Relaxed structures from a DFT study of the aqueous cleavage of the Ga-N bond of Ga(OH)2(H2O)-NH2 (a cluster model of GaN) by OH⁻; 3 further explicit waters, hydrolysis

They can include metastable forms and fragments. Learned potentials proposed many of the starting structures.

The reactants' complex (1 Ga, 13 H, 1 N and 7 O atoms, charge -1, singlet), relaxed in B3LYP-D4 in a continuum of water:
22
pbc="F F F"
O -1.133 -2.646 1.119
Ga -0.399 -1.094 0.322
O -1.562 0.368 -0.084
O 1.507 -0.906 0.351
N -0.328 -0.235 2.3
O 0.677 0.383 -2.868
O -0.477 -1.694 -1.554
O -0.481 2.711 0.476
O 1.893 1.628 -0.554
H -1.348 -3.288 0.427
H -1.785 0.342 -1.025
H 1.874 -1.363 -0.419
H -0.945 1.848 0.247
H 0.086 0.7 2.29
H -1.26 -0.144 2.711
H 1.114 0.875 -2.143
H 0.261 -0.4 -2.411
H 0.056 -2.492 -1.681
H -0.898 3.382 -0.084
H 0.23 -0.803 2.941
H 1.804 0.718 -0.16
H 1.113 2.111 -0.2

The products' complex (1 Ga, 13 H, 1 N and 7 O atoms, charge -1, singlet), relaxed in B3LYP-D4 in a continuum of water:
22
pbc="F F F"
O -1.836 0.693 -0.15
Ga -1.506 -0.614 1.141
O -0.009 -0.088 2.128
O -1.217 -2.136 0.092
N 1.705 2.246 -0.882
O -0.416 0.361 -2.464
O -2.887 -0.854 2.366
O 2.258 -0.034 0.597
O 1.105 -1.733 -1.284
H -1.799 1.587 0.221
H 0.066 -0.582 2.958
H -1.217 -2.942 0.629
H 1.476 -0.076 1.203
H 1.221 2.973 -0.35
H 2.453 2.712 -1.4
H 0.183 -0.366 -2.186
H -0.952 0.528 -1.649
H -3.667 -1.242 1.941
H 2.121 0.819 0.09
H 1.038 1.885 -1.57
H 1.602 -1.171 -0.642
H 0.278 -1.966 -0.79
